Relaxed structures from a DFT study of gaseous CrO2Cl(NH2); name: amidochlorodioxochromium

They can include metastable forms and fragments. An ion may have rearranged or come apart. Learned potentials proposed many of the starting structures.

The neutral form of CrO2Cl(NH2) (1 Cl, 1 Cr, 2 H, 1 N and 2 O atoms, singlet), relaxed in ωB97X-D3(BJ):
7
pbc="F F F"
Cr -0.313 -0.46 0.378
O -1.545 -1.023 -0.351
O 0.661 -1.57 0.81
Cl -0.967 0.606 2.118
N 0.537 0.643 -0.716
H 0.082 1.088 -1.5
H 1.545 0.715 -0.739

The cation of CrO2Cl(NH2) (1 Cl, 1 Cr, 2 H, 1 N and 2 O atoms, charge +1, doublet), relaxed in ωB97X-D3(BJ):
7
pbc="F F F"
Cr -0.385 -0.469 0.536
O -1.596 -1.068 -0.163
O 0.578 -1.572 0.951
Cl -0.85 0.857 2.043
N 0.567 0.549 -0.857
H 0.103 1.016 -1.641
H 1.582 0.686 -0.87

The anion of CrO2Cl(NH2) (1 Cl, 1 Cr, 2 H, 1 N and 2 O atoms, charge -1, doublet), relaxed in ωB97X-D3(BJ):
7
pbc="F F F"
Cr -0.431 -0.507 0.358
O -1.87 -0.897 -0.159
O 0.566 -1.692 0.672
Cl -0.491 0.941 2.085
N 0.354 0.676 -0.898
H 0.858 0.193 -1.634
H 1.014 1.285 -0.423

The neutral form of CrOCl(NH2) (1 Cl, 1 Cr, 2 H, 1 N and 1 O atoms, triplet), relaxed in ωB97X-D3(BJ):
6
pbc="F F F"
Cr 0.618 -0.258 -0.459
O 0.899 -1.563 -1.205
Cl 2.049 1.368 -0.505
N -0.883 0.061 0.516
H -1.019 0.95 0.98
H -1.664 -0.559 0.674

The cation of CrOCl(NH2) (1 Cl, 1 Cr, 2 H, 1 N and 1 O atoms, charge +1, doublet), relaxed in ωB97X-D3(BJ):
6
pbc="F F F"
Cr 0.62 -0.006 -0.566
O 0.545 -1.013 -1.68
Cl 2.098 1.431 -0.373
N -0.788 -0.114 0.626
H -0.92 0.49 1.441
H -1.555 -0.787 0.552

The anion of CrOCl(NH2) (1 Cl, 1 Cr, 2 H, 1 N and 1 O atoms, charge -1, quartet), relaxed in ωB97X-D3(BJ):
6
pbc="F F F"
Cr 0.692 -0.1 -0.394
O 0.929 -1.426 -1.298
Cl 2.311 1.528 -0.357
N -0.945 0.138 0.594
H -1.806 0.35 0.103
H -1.18 -0.491 1.352

The neutral form of CrO2(NH2) (1 Cr, 2 H, 1 N and 2 O atoms, doublet), relaxed in ωB97X-D3(BJ):
6
pbc="F F F"
Cr -0.006 -0.274 -0.784
O -0.105 -1.804 -1.073
O 0.081 0.742 -1.964
N 0.007 0.319 0.913
H 0.079 1.293 1.179
H -0.056 -0.276 1.729

The cation of CrO2(NH2) (1 Cr, 2 H, 1 N and 2 O atoms, charge +1, singlet), relaxed in ωB97X-D3(BJ):
6
pbc="F F F"
Cr 0.381 -0.315 -0.766
O -0.323 -1.648 -0.982
O -0.008 0.731 -1.801
N 0.117 0.279 0.853
H 0.021 1.271 1.073
H -0.186 -0.318 1.623

The anion of CrO2(NH2) (1 Cr, 2 H, 1 N and 2 O atoms, charge -1, triplet), relaxed in ωB97X-D3(BJ):
6
pbc="F F F"
Cr 0.052 -0.303 -0.847
O -0.136 -1.898 -1.016
O 0.064 0.849 -1.978
N 0.252 0.327 0.99
H -0.049 1.281 1.154
H -0.183 -0.255 1.697
